Relaxed structures: R-3m LaSb5O12(10-14) on R-3 BaSnF6(01-12)

1 cell of LaSb5O12(10-14) on 2 of BaSnF6(01-12), with [1-210] along [2-1-10]; the film is strained by +0.5% and −2.7% in the plane and +1.1% along its normal. The learned potential PET-MAD placed the film on the substrate, for up to three pairs of terminations. DFT then relaxed up to 6 Å on each side of the interface, with the rest of the substrate held and the rest of the film rigid, and the same atoms of each slab alone.

The interface (12 Ba, 72 F, 6 La, 72 O, 30 Sb and 12 Sn atoms), relaxed in r2SCAN+rVV10:
204
Lattice="0 7.32 0 -9.7594 0 0 0 0 56" pbc="T T F"
F -6.445 6.936 7.062
F -1.565 6.936 7.062
F -9.527 1.645 8.055
F -4.647 1.645 8.055
F -9.081 5.898 8.325
F -4.201 5.898 8.325
Sn -5.532 7.311 8.706
Sn -0.653 7.311 8.706
Ba -7.923 3.636 9.006
Ba -3.043 3.636 9.006
F -7.045 1.141 9.374
F -2.166 1.141 9.374
F -6.557 5.864 9.69
F -1.677 5.864 9.69
F -5.565 3.308 10.26
F -0.685 3.308 10.26
F -9.675 0.346 10.534
F -4.796 0.346 10.534
F -8.815 5.145 11.228
F -3.935 5.145 11.228
F -8.221 2.564 11.558
F -3.341 2.564 11.558
Ba -7.311 7.314 11.978
Ba -2.431 7.314 11.978
Sn -4.896 3.664 12.098
Sn -0.016 3.664 12.098
F -6.475 4.735 12.58
F -1.595 4.735 12.58
F -5.834 2.158 12.949
F -0.954 2.158 12.949
F -4.951 6.905 13.432
F -0.071 6.905 13.432
F -9.083 4.075 13.89
F -4.203 4.075 13.89
F -8.2 1.502 14.373
F -3.32 1.502 14.373
F -7.577 6.233 14.732
F -2.698 6.233 14.732
Sn -9.151 0 15.245
Sn -4.272 0 15.245
Ba -6.712 3.66 15.245
Ba -1.832 3.66 15.245
F -5.846 1.087 15.758
F -0.966 1.087 15.758
F -5.223 5.818 16.118
F -0.343 5.818 16.118
F -9.22 3.245 16.601
F -4.34 3.245 16.601
F -8.472 0.415 17.059
F -3.593 0.415 17.059
F -7.589 5.162 17.542
F -2.71 5.162 17.542
F -6.967 2.573 17.901
F -2.087 2.573 17.901
Ba -6.101 0 18.414
Ba -1.221 0 18.414
Sn -8.541 3.66 18.414
Sn -3.661 3.66 18.414
F -5.235 4.747 18.927
F -0.355 4.747 18.927
F -9.492 2.158 19.287
F -4.612 2.158 19.287
F -8.609 6.905 19.77
F -3.729 6.905 19.77
F -7.862 4.075 20.228
F -2.982 4.075 20.228
F -2.075 1.506 20.655
F -7.039 1.483 20.88
F -1.425 6.211 20.959
F -6.436 6.243 21.207
Sn -2.952 7.301 21.536
Ba -0.618 3.626 21.591
Ba -5.517 3.663 21.616
Sn -8.066 7.284 21.645
F -9.616 1.087 22.075
F -4.438 1.173 22.066
F -3.944 5.767 22.279
F -9.04 5.779 22.465
F -2.218 0.209 23.348
F -8.356 3.203 23.29
F -2.618 3.538 23.305
F -7.462 0.323 23.493
F -6.533 5.063 23.824
F -5.898 2.537 24.06
Ba -4.958 7.179 24.409
Sn -7.316 3.607 24.927
F -4.369 4.658 25.087
Ba -0.077 7.295 25.2
F -3.48 1.82 25.311
F -0.991 2.682 25.337
Sn -2.711 3.621 25.31
F -1.817 5.389 25.329
F -8.598 4.928 25.541
F -8.203 1.982 25.71
O -5.918 0.694 26.4
F -6.459 3.51 26.755
F -3.156 3.752 27.237
Sb -7.121 1.276 27.637
O -8.289 7.019 27.749
O -1.121 0.377 27.765
Sb -3.089 0.283 27.911
O -8.609 2.173 28.443
O -5.953 1.633 29.134
Sb -9.481 0.456 29.166
O -3.186 1.698 29.23
O -5.942 6.032 29.247
O -3.129 6.107 29.169
La -4.744 4.08 29.252
O -2.184 3.924 30.192
O -0.466 6.269 30.23
O -0.505 1.684 30.466
Sb -6.066 0.113 30.569
O -8.056 0.291 30.557
Sb -2.251 5.753 30.898
Sb -2.346 2.119 30.96
O -6.315 3.945 31.296
Sb -8.288 3.961 31.327
O -4.166 2.567 31.488
O -4.09 5.305 31.491
O -2.452 0.256 31.656
O -1.373 5.367 32.617
La -9.745 0.306 32.653
O -8.342 2.527 32.685
O -1.507 2.484 32.714
Sb -4.886 3.952 32.679
O -8.305 5.416 32.667
O -7.303 0.298 33.67
O -5.633 2.573 33.86
O -5.644 5.335 33.857
Sb -1.513 3.963 34.029
O -3.482 3.97 34.064
Sb -7.461 2.128 34.411
Sb -7.462 5.789 34.409
Sb -3.651 0.293 34.789
O -1.684 0.29 34.758
O -9.289 1.687 34.962
O -9.281 6.246 34.962
O -7.615 3.959 35.151
Sb -0.275 0.3 36.148
O -3.715 1.746 36.145
La -5.154 3.96 36.148
O -3.697 6.167 36.144
O -6.614 1.753 36.155
O -6.595 6.169 36.151
O -2.689 3.958 37.147
O -1.03 1.675 37.333
O -1.019 6.233 37.337
O -8.628 0.31 37.541
Sb -6.659 0.303 37.506
Sb -2.849 2.129 37.886
Sb -2.847 5.788 37.888
O -6.83 3.95 38.235
Sb -8.797 3.953 38.266
O -4.668 2.586 38.439
O -4.675 5.347 38.439
O -3.001 0.299 38.628
La -0.54 0.3 39.624
O -8.842 2.507 39.621
O -1.982 2.509 39.627
Sb -5.421 3.96 39.625
O -8.861 5.406 39.622
O -2 5.413 39.631
O -7.835 0.298 40.624
O -6.165 2.573 40.813
O -6.175 5.335 40.81
O -4.014 3.97 41.017
Sb -2.045 3.963 40.983
Sb -7.993 2.128 41.364
Sb -7.994 5.789 41.363
Sb -4.183 0.293 41.742
O -2.216 0.29 41.711
O -0.062 1.687 41.915
O -0.054 6.246 41.915
O -8.147 3.959 42.104
Sb -0.811 0.297 43.083
O -7.147 1.762 43.114
La -5.716 3.967 43.148
O -4.194 6.149 43.088
O -7.09 6.189 43.08
O -4.284 1.71 43.152
O -3.216 3.925 44.143
O -1.576 1.651 44.296
O -1.534 6.239 44.291
Sb -7.139 0.3 44.439
O -9.129 0.236 44.472
Sb -3.359 5.781 44.848
Sb -3.429 2.103 44.892
O -7.397 4.003 45.265
O -5.191 5.327 45.346
O -5.241 2.597 45.491
Sb -9.363 3.833 45.508
O -3.489 0.277 45.616
La -0.888 0.384 46.385
O -9.462 2.244 46.611
O -2.514 2.438 46.632
O -2.461 5.414 46.583
Sb -5.965 4.063 46.666
O -9.465 5.261 47.041
O -6.715 5.657 47.547
O -7.068 2.827 47.793
Sb -2.597 3.956 47.89
O -4.518 3.996 47.974
Sb -8.268 5.339 48.635
O -7.751 3.434 48.911

The strained slab of R-3m LaSb5O12(10-14) alone (6 La, 72 O and 30 Sb atoms), relaxed in r2SCAN+rVV10:
108
Lattice="0 7.32 0 -9.7594 0 0 0 0 35.84" pbc="T T F"
O -5.932 2.969 7.023
O -7.956 7.318 7.644
O -0.963 0.377 7.717
Sb -2.907 0.309 7.793
Sb -7.007 1.669 7.786
O -8.595 2.334 8.583
O -3.112 6.117 9.032
Sb -9.376 0.49 9.098
O -3.057 1.763 9.069
O -5.791 1.416 9.244
La -4.767 3.986 9.199
O -5.999 5.851 9.245
O -2.121 3.923 10.084
O -0.416 6.267 10.121
O -0.454 1.653 10.442
O -8.021 0.253 10.518
Sb -6.055 7.227 10.59
Sb -2.208 5.748 10.775
Sb -2.295 2.119 10.862
O -6.286 3.887 11.237
Sb -8.271 3.942 11.256
O -4.117 2.552 11.392
O -4.038 5.276 11.401
O -2.452 0.246 11.524
O -1.343 5.35 12.515
La -9.725 0.285 12.576
O -8.323 2.516 12.617
O -1.493 2.469 12.64
Sb -4.84 3.934 12.599
O -8.256 5.41 12.584
O -7.263 0.287 13.589
O -5.593 2.561 13.778
O -5.603 5.324 13.775
Sb -1.473 3.952 13.947
O -3.442 3.958 13.982
Sb -7.421 2.117 14.329
Sb -7.422 5.777 14.327
Sb -3.611 0.281 14.707
O -1.644 0.279 14.676
O -9.249 1.675 14.88
O -9.241 6.234 14.88
O -7.575 3.948 15.069
Sb -0.235 0.288 16.067
O -6.574 1.741 16.073
O -3.675 1.735 16.063
La -5.114 3.949 16.066
O -6.555 6.157 16.069
O -3.657 6.155 16.062
O -2.649 3.947 17.065
O -0.99 1.663 17.251
O -0.979 6.221 17.255
Sb -6.619 0.292 17.424
O -8.588 0.298 17.459
Sb -2.808 2.117 17.804
Sb -2.807 5.777 17.805
Sb -8.757 3.941 18.184
O -6.79 3.938 18.153
O -4.627 2.574 18.357
O -4.635 5.335 18.357
O -2.961 0.288 18.546
La -0.5 0.289 19.542
O -8.802 2.495 19.539
O -1.942 2.497 19.545
Sb -5.381 3.948 19.543
O -8.821 5.395 19.54
O -1.96 5.401 19.549
O -7.795 0.287 20.542
O -6.125 2.561 20.731
O -6.135 5.324 20.728
O -3.974 3.958 20.935
Sb -2.005 3.952 20.901
Sb -7.953 2.117 21.282
Sb -7.954 5.777 21.28
O -2.176 0.279 21.629
Sb -4.143 0.281 21.66
O -0.022 1.675 21.833
O -0.014 6.234 21.833
O -8.107 3.948 22.022
Sb -0.771 0.285 23.001
O -7.107 1.75 23.032
O -4.154 6.138 23.006
O -7.05 6.178 22.998
O -4.244 1.699 23.07
La -5.676 3.956 23.066
O -3.176 3.914 24.061
O -1.536 1.64 24.214
O -1.494 6.228 24.209
O -9.089 0.224 24.39
Sb -7.099 0.288 24.357
Sb -3.389 2.092 24.81
Sb -3.319 5.77 24.766
O -7.357 3.992 25.183
O -5.15 5.315 25.264
O -5.201 2.586 25.409
Sb -9.323 3.822 25.427
O -3.448 0.265 25.534
La -0.848 0.373 26.303
O -9.422 2.232 26.529
O -2.474 2.427 26.55
O -2.42 5.402 26.501
Sb -5.925 4.052 26.584
O -9.425 5.25 26.959
O -6.675 5.646 27.465
O -7.028 2.815 27.711
Sb -2.557 3.945 27.808
O -4.478 3.985 27.892
Sb -8.228 5.328 28.553
O -7.711 3.423 28.829
